Relaxed surfaces of Sc2Ti4GeO13 (Cm)

Miller indices refer to the conventional cell with roughly a = 10.2 Å, b = 3.8 Å, c = 24.6 Å, beta = 101.0°. A slab's termination, or an adsorbate's site, needn't be the most stable one. Unless it was free, the lattice is the bulk crystal's, which may come from another functional.

A (001) slab (4 Ge, 52 O, 8 Sc and 16 Ti atoms), relaxed in r2SCAN with the first 56 atoms held:
80
Lattice="1.8865 5.1342 0 -7.5461 0 0 0 0 37.8399" pbc="T T F"
O -5.66 2.953 9.903
O -1.887 2.953 9.903
Ti -3.773 3.594 9.912
Ti 0 3.594 9.912
O -3.773 4.901 11.22
O 0 4.901 11.22
O -3.773 2.349 11.588
O 0 2.349 11.588
Sc -5.66 1.711 11.782
Sc -1.887 1.711 11.782
Sc -3.773 3.951 13.102
Sc 0 3.951 13.102
O -5.66 3.312 13.294
O -1.887 3.312 13.294
O -5.66 0.761 13.664
O -1.887 0.761 13.664
Ti -5.66 2.065 14.975
Ti -1.887 2.065 14.975
O -3.773 2.71 14.981
O 0 2.71 14.981
O -5.66 0.732 16.278
O -1.887 0.732 16.278
O -5.66 3.27 16.712
O -1.887 3.27 16.712
Sc -3.773 3.905 16.935
Sc 0 3.905 16.935
O -3.773 2.081 17.994
O 0 2.081 17.994
Ti -5.66 1.67 18.075
Ti -1.887 1.67 18.075
O -3.773 5.001 18.7
O 0 5.001 18.7
O -5.66 1.976 19.951
O -1.887 1.976 19.951
Ti -5.66 0.062 20.622
Ti -1.887 0.062 20.622
O -5.66 4.73 20.795
O -1.887 4.73 20.795
O -3.773 3.362 21.368
O 0 3.362 21.368
Ge -5.66 2.987 21.509
Ge -1.887 2.987 21.509
O -5.66 1.225 22.206
O -1.887 1.225 22.206
O -5.66 3.346 23.349
O -1.887 3.346 23.349
Ge -5.66 1.59 24.051
Ge -1.887 1.59 24.051
O -3.773 1.223 24.189
O 0 1.223 24.189
O -3.773 4.977 24.74
O 0 4.977 24.74
Ti -5.66 4.52 24.921
Ti -1.887 4.52 24.921
O -5.66 2.6 25.619
O -1.887 2.6 25.619
O -5.661 0.678 6.217
O -1.888 0.678 6.217
O -5.66 3.662 6.698
O -1.887 3.662 6.698
Ti -3.773 4.228 6.897
Ti 0 4.228 6.896
Sc -5.66 1.868 7.843
Sc -1.886 1.868 7.843
O -3.773 2.473 8.191
O 0 2.473 8.191
O -3.773 5.01 8.618
O 0 5.01 8.618
O -5.66 4.754 26.798
O -1.888 4.754 26.798
Ti -5.659 2.837 27.634
Ti -1.886 2.837 27.634
O -3.774 2.458 27.713
O -0.001 2.458 27.713
Ti -3.775 0.501 28.358
Ti -0.002 0.501 28.358
O -5.659 1.034 28.522
O -1.886 1.034 28.522
O -5.66 4.01 29.12
O -1.887 4.01 29.12

A (001) slab (4 Ge, 52 O, 8 Sc and 16 Ti atoms), relaxed in r2SCAN with the first 22 atoms held:
80
Lattice="1.8865 5.1342 0 -7.5461 0 0 0 0 37.8399" pbc="T T F"
O -5.661 0.678 6.218
O -1.888 0.678 6.218
O -5.66 3.662 6.7
O -1.887 3.662 6.7
Ti -3.773 4.228 6.898
Ti 0 4.228 6.898
Sc -5.66 1.868 7.845
Sc -1.886 1.868 7.845
O -3.773 2.473 8.193
O 0 2.473 8.192
O -3.773 5.01 8.62
O 0 5.01 8.62
O -5.66 2.953 9.905
O -1.887 2.953 9.905
Ti -3.773 3.594 9.913
Ti 0 3.594 9.913
O -3.773 4.901 11.221
O 0 4.901 11.221
O -3.773 2.349 11.589
O 0 2.349 11.589
Sc -5.66 1.711 11.784
Sc -1.887 1.711 11.784
Sc -3.773 3.95 13.103
Sc 0 3.95 13.103
O -5.66 3.31 13.299
O -1.887 3.31 13.299
O -5.66 0.759 13.664
O -1.887 0.759 13.664
Ti -5.66 2.061 14.975
Ti -1.887 2.061 14.975
O -3.773 2.703 14.982
O 0 2.703 14.982
O -5.659 0.72 16.278
O -1.886 0.72 16.278
O -5.66 3.26 16.711
O -1.887 3.26 16.711
Sc -3.773 3.894 16.94
Sc 0 3.894 16.94
O -3.773 2.068 17.992
O 0 2.068 17.992
Ti -5.66 1.652 18.068
Ti -1.887 1.652 18.068
O -3.772 4.99 18.704
O 0.001 4.99 18.704
O -5.66 1.966 19.946
O -1.887 1.966 19.946
Ti -5.659 0.064 20.635
Ti -1.886 0.064 20.635
O -5.659 4.728 20.797
O -1.886 4.728 20.797
O -3.772 3.357 21.362
O 0.001 3.357 21.362
Ge -5.66 2.975 21.489
Ge -1.886 2.975 21.489
O -5.66 1.235 22.219
O -1.887 1.235 22.219
O -5.658 3.37 23.323
O -1.885 3.37 23.323
Ge -5.659 1.634 24.093
Ge -1.886 1.634 24.093
O -3.773 1.269 24.192
O 0 1.269 24.192
O -3.772 4.999 24.711
O 0.001 4.999 24.711
Ti -5.659 4.523 24.84
Ti -1.886 4.523 24.84
O -5.659 2.695 25.64
O -1.886 2.695 25.64
O -5.659 4.863 26.748
O -1.886 4.863 26.748
O -3.773 2.605 27.722
O 0 2.605 27.722
Ti -5.658 2.982 27.665
Ti -1.885 2.982 27.665
Ti -3.774 0.638 28.281
Ti -0.001 0.638 28.281
O -5.658 1.159 28.47
O -1.885 1.159 28.47
O -5.66 4.168 29.105
O -1.887 4.168 29.105

A (001) slab with H2O added as an adsorbate (4 Ge, 2 H, 53 O, 8 Sc and 16 Ti atoms), relaxed in r2SCAN with the first 22 atoms held:
83
Lattice="1.8865 5.1342 0 -7.5461 0 0 0 0 37.8399" pbc="T T F"
O -5.661 0.678 6.218
O -1.888 0.678 6.218
O -5.66 3.662 6.7
O -1.887 3.662 6.7
Ti -3.773 4.228 6.898
Ti 0 4.228 6.898
Sc -5.66 1.868 7.845
Sc -1.886 1.868 7.845
O -3.773 2.473 8.193
O 0 2.473 8.192
O -3.773 5.01 8.62
O 0 5.01 8.62
O -5.66 2.953 9.905
O -1.887 2.953 9.905
Ti -3.773 3.594 9.913
Ti 0 3.594 9.913
O -3.773 4.901 11.221
O 0 4.901 11.221
O -3.773 2.349 11.589
O 0 2.349 11.589
Sc -5.66 1.711 11.784
Sc -1.887 1.711 11.784
Sc -3.773 3.951 13.103
Sc -0.001 3.951 13.103
O -5.658 3.303 13.298
O -1.885 3.303 13.298
O -5.652 0.759 13.665
O -1.878 0.759 13.665
Ti -5.648 2.058 14.978
Ti -1.874 2.056 14.981
O -3.771 2.721 14.995
O 0.002 2.721 14.995
O -5.65 0.72 16.27
O -1.877 0.721 16.272
O -5.659 3.254 16.74
O -1.885 3.254 16.742
Sc -3.774 3.903 16.953
Sc -0.001 3.906 16.956
O -3.773 2.037 17.997
O 0.001 2.037 17.995
Ti -5.66 1.676 18.068
Ti -1.887 1.679 18.077
O -3.777 5.001 18.703
O -0.006 5.004 18.707
O -5.66 1.983 19.95
O -1.88 1.988 19.956
Ti -5.658 0.078 20.631
Ti -1.887 0.084 20.635
O -5.666 4.735 20.798
O -1.891 4.736 20.799
O -3.777 3.391 21.373
O -0.003 3.393 21.382
Ge -5.664 2.995 21.493
Ge -1.89 3.004 21.511
O -5.665 1.247 22.217
O -1.911 1.256 22.22
O -5.656 3.372 23.327
O -1.895 3.384 23.351
Ge -5.67 1.624 24.082
Ge -1.904 1.642 24.081
O -0.012 1.242 24.162
O -3.789 1.259 24.209
O -0.015 5.026 24.728
Ti -5.685 4.528 24.84
O -3.784 5.014 24.752
Ti -1.901 4.542 24.921
O -5.711 2.684 25.622
O -1.874 2.682 25.641
O -5.693 4.834 26.75
O -1.873 4.832 26.829
O -3.789 2.577 27.605
Ti -5.661 2.896 27.61
Ti -1.915 2.913 27.615
O -0.022 2.579 27.712
Ti -0.016 0.581 28.285
Ti -3.787 0.577 28.463
O -5.687 1.134 28.471
O -1.89 1.12 28.498
O -5.629 4.095 29.105
O -1.993 4.068 29.165
O -3.791 1.84 30.326
H -3.013 2.421 30.296
H -4.535 2.462 30.273

A (001) slab with H2O added as an adsorbate (4 Ge, 2 H, 53 O, 8 Sc and 16 Ti atoms), relaxed in r2SCAN with the first 22 atoms held:
83
Lattice="1.8865 5.1342 0 -7.5461 0 0 0 0 37.8399" pbc="T T F"
O -5.661 0.678 6.218
O -1.888 0.678 6.218
O -5.66 3.662 6.7
O -1.887 3.662 6.7
Ti -3.773 4.228 6.898
Ti 0 4.228 6.898
Sc -5.66 1.868 7.845
Sc -1.886 1.868 7.845
O -3.773 2.473 8.193
O 0 2.473 8.192
O -3.773 5.01 8.62
O 0 5.01 8.62
O -5.66 2.953 9.905
O -1.887 2.953 9.905
Ti -3.773 3.594 9.913
Ti 0 3.594 9.913
O -3.773 4.901 11.221
O 0 4.901 11.221
O -3.773 2.349 11.589
O 0 2.349 11.589
Sc -5.66 1.711 11.784
Sc -1.887 1.711 11.784
Sc -3.774 3.951 13.103
Sc 0.001 3.95 13.102
O -5.658 3.303 13.299
O -1.885 3.303 13.3
O -5.65 0.759 13.667
O -1.878 0.759 13.666
Ti -5.644 2.054 14.982
Ti -1.874 2.058 14.976
O -3.771 2.72 14.994
O 0.002 2.719 14.994
O -5.65 0.721 16.275
O -1.879 0.719 16.27
O -5.658 3.255 16.747
O -1.887 3.253 16.743
Sc 0 3.901 16.95
Sc -3.775 3.907 16.959
O -3.772 2.035 17.998
O 0 2.034 17.997
Ti -5.662 1.68 18.085
Ti -1.89 1.675 18.064
O -3.78 5.003 18.71
O -0.004 4.993 18.7
O -1.888 1.972 19.949
O -5.655 1.986 19.963
Ti -5.662 0.077 20.638
Ti -1.885 0.063 20.618
O -5.666 4.724 20.802
O -1.893 4.726 20.799
O -3.774 3.385 21.387
O -0.01 3.382 21.379
Ge -5.662 2.998 21.53
Ge -1.893 2.987 21.492
O -5.684 1.241 22.222
O -1.895 1.235 22.21
O -1.889 3.349 23.344
O -5.67 3.369 23.362
Ge -5.7 1.642 24.082
Ge -1.883 1.583 24.059
O -3.779 1.23 24.169
O -0.024 1.238 24.212
O -3.784 5.021 24.727
Ti -1.923 4.537 24.827
O -0.023 4.993 24.772
Ti -5.67 4.532 24.993
O -1.915 2.626 25.631
O -5.664 2.655 25.651
O -1.983 4.774 26.761
O -5.625 4.794 26.85
Ti -1.82 2.804 27.504
Ti -5.683 3.017 27.628
O -3.79 2.543 27.696
O -0.011 2.575 27.655
Ti -3.852 0.691 28.195
O -1.933 1.092 28.381
O -5.641 1.09 28.496
Ti -0.013 0.674 28.734
O -5.757 4.053 29.191
O -1.821 4.095 29.158
H -1.189 3.807 29.828
O -0.023 1.563 30.333
H 0.699 2.154 30.578

A (001) slab with H2O added as an adsorbate (4 Ge, 2 H, 53 O, 8 Sc and 16 Ti atoms), relaxed in r2SCAN with the first 24 atoms held:
83
Lattice="1.8865 5.1342 0 -7.5461 0 0 0 0 37.8399" pbc="T T F"
O -5.66 4.01 6.219
O -1.887 4.01 6.218
O -5.659 1.034 6.816
O -1.886 1.034 6.816
Ti -3.775 0.501 6.981
Ti -0.002 0.501 6.981
O -3.774 2.458 7.625
O -0.001 2.458 7.625
Ti -5.659 2.837 7.704
Ti -1.886 2.837 7.705
O -5.66 4.754 8.541
O -1.888 4.754 8.541
O -5.66 2.6 9.719
O -1.887 2.6 9.719
Ti -5.66 4.52 10.417
Ti -1.887 4.52 10.417
O -3.773 4.977 10.599
O 0 4.977 10.599
O -3.773 1.223 11.149
O 0 1.223 11.149
Ge -5.66 1.59 11.287
Ge -1.887 1.59 11.287
O -5.66 3.346 11.989
O -1.887 3.346 11.989
O -5.66 1.225 13.13
O -1.887 1.225 13.13
Ge -5.661 2.988 13.829
Ge -1.887 2.987 13.829
O -3.773 3.363 13.97
O 0 3.363 13.97
O -5.66 4.731 14.543
O -1.887 4.731 14.543
Ti -5.66 0.062 14.716
Ti -1.887 0.063 14.717
O -5.661 1.976 15.385
O -1.887 1.976 15.385
O -3.773 5.003 16.637
O 0 5.003 16.639
Ti -5.662 1.672 17.263
Ti -1.888 1.672 17.264
O -3.774 2.086 17.342
O -0.001 2.086 17.343
Sc -3.774 3.908 18.403
Sc -0.002 3.908 18.406
O -5.661 3.274 18.627
O -1.888 3.273 18.627
O -5.662 0.735 19.056
O -1.887 0.735 19.058
Ti -5.663 2.071 20.36
Ti -1.886 2.067 20.365
O -3.774 2.712 20.354
O -0.002 2.713 20.357
O -5.663 0.763 21.668
O -1.886 0.759 21.675
O -5.662 3.311 22.042
O -1.887 3.31 22.043
Sc -3.774 3.955 22.221
Sc -0.002 3.952 22.249
Sc -5.669 1.702 23.554
Sc -1.879 1.7 23.559
O -3.775 2.343 23.748
O 0 2.346 23.748
O -3.774 4.894 24.098
O -0.003 4.903 24.134
O -5.664 2.975 25.415
O -1.885 2.963 25.401
Ti -3.763 3.546 25.376
Ti -0.013 3.576 25.44
O -3.74 4.992 26.676
O -0.034 4.924 26.775
O -3.757 2.429 27.082
O -0.017 2.399 27.121
Sc -5.651 1.846 27.407
Sc -1.897 1.775 27.474
Ti -3.77 4.219 28.373
O -5.607 3.633 28.564
O -1.945 3.611 28.61
Ti -0.006 4.104 28.555
O -5.701 0.689 29.088
O -1.853 0.605 29.169
H -6.758 1.945 29.984
H -0.756 1.988 30.087
O 0.032 2.564 30.087

A (001) slab (4 Ge, 52 O, 8 Sc and 16 Ti atoms), relaxed in r2SCAN with the first 24 atoms held:
80
Lattice="1.8865 5.1342 0 -7.5461 0 0 0 0 37.8399" pbc="T T F"
O -5.66 4.01 6.219
O -1.887 4.01 6.218
O -5.659 1.034 6.816
O -1.886 1.034 6.816
Ti -3.775 0.501 6.981
Ti -0.002 0.501 6.981
O -3.774 2.458 7.625
O -0.001 2.458 7.625
Ti -5.659 2.837 7.704
Ti -1.886 2.837 7.705
O -5.66 4.754 8.541
O -1.888 4.754 8.541
O -5.66 2.6 9.719
O -1.887 2.6 9.719
Ti -5.66 4.52 10.417
Ti -1.887 4.52 10.417
O -3.773 4.977 10.599
O 0 4.977 10.599
O -3.773 1.223 11.149
O 0 1.223 11.149
Ge -5.66 1.59 11.287
Ge -1.887 1.59 11.287
O -5.66 3.346 11.989
O -1.887 3.346 11.989
O -5.66 1.225 13.13
O -1.887 1.225 13.13
Ge -5.66 2.987 13.829
Ge -1.887 2.987 13.829
O -3.773 3.363 13.97
O 0 3.363 13.97
O -5.66 4.731 14.543
O -1.887 4.731 14.543
Ti -5.659 0.062 14.716
Ti -1.886 0.062 14.716
O -5.66 1.976 15.386
O -1.887 1.976 15.386
O -3.773 5.002 16.638
O 0 5.002 16.638
Ti -5.661 1.671 17.264
Ti -1.888 1.671 17.264
O -3.774 2.085 17.343
O -0.001 2.085 17.343
Sc -3.774 3.907 18.404
Sc -0.001 3.907 18.404
O -5.661 3.272 18.628
O -1.888 3.272 18.627
O -5.66 0.734 19.058
O -1.887 0.734 19.058
Ti -5.66 2.068 20.363
Ti -1.888 2.067 20.364
O -3.774 2.711 20.355
O -0.001 2.71 20.356
O -5.658 0.761 21.673
O -1.89 0.761 21.672
O -5.66 3.309 22.044
O -1.888 3.309 22.045
Sc -3.774 3.954 22.233
Sc -0.001 3.952 22.232
Sc -5.661 1.699 23.562
Sc -1.887 1.7 23.561
O -0.001 2.344 23.749
O -3.774 2.344 23.753
O -3.777 4.896 24.111
O 0.001 4.896 24.109
O -5.662 2.974 25.407
O -1.886 2.976 25.407
Ti -3.774 3.556 25.401
Ti -0.001 3.559 25.4
O -3.775 4.986 26.705
O 0.001 4.985 26.704
O -3.774 2.441 27.113
O -0.001 2.441 27.116
Sc -5.66 1.841 27.481
Sc -1.888 1.842 27.484
Ti -3.775 4.206 28.415
Ti -0.001 4.205 28.416
O -5.662 3.635 28.616
O -1.888 3.635 28.614
O -5.661 0.653 29.105
O -1.89 0.654 29.104
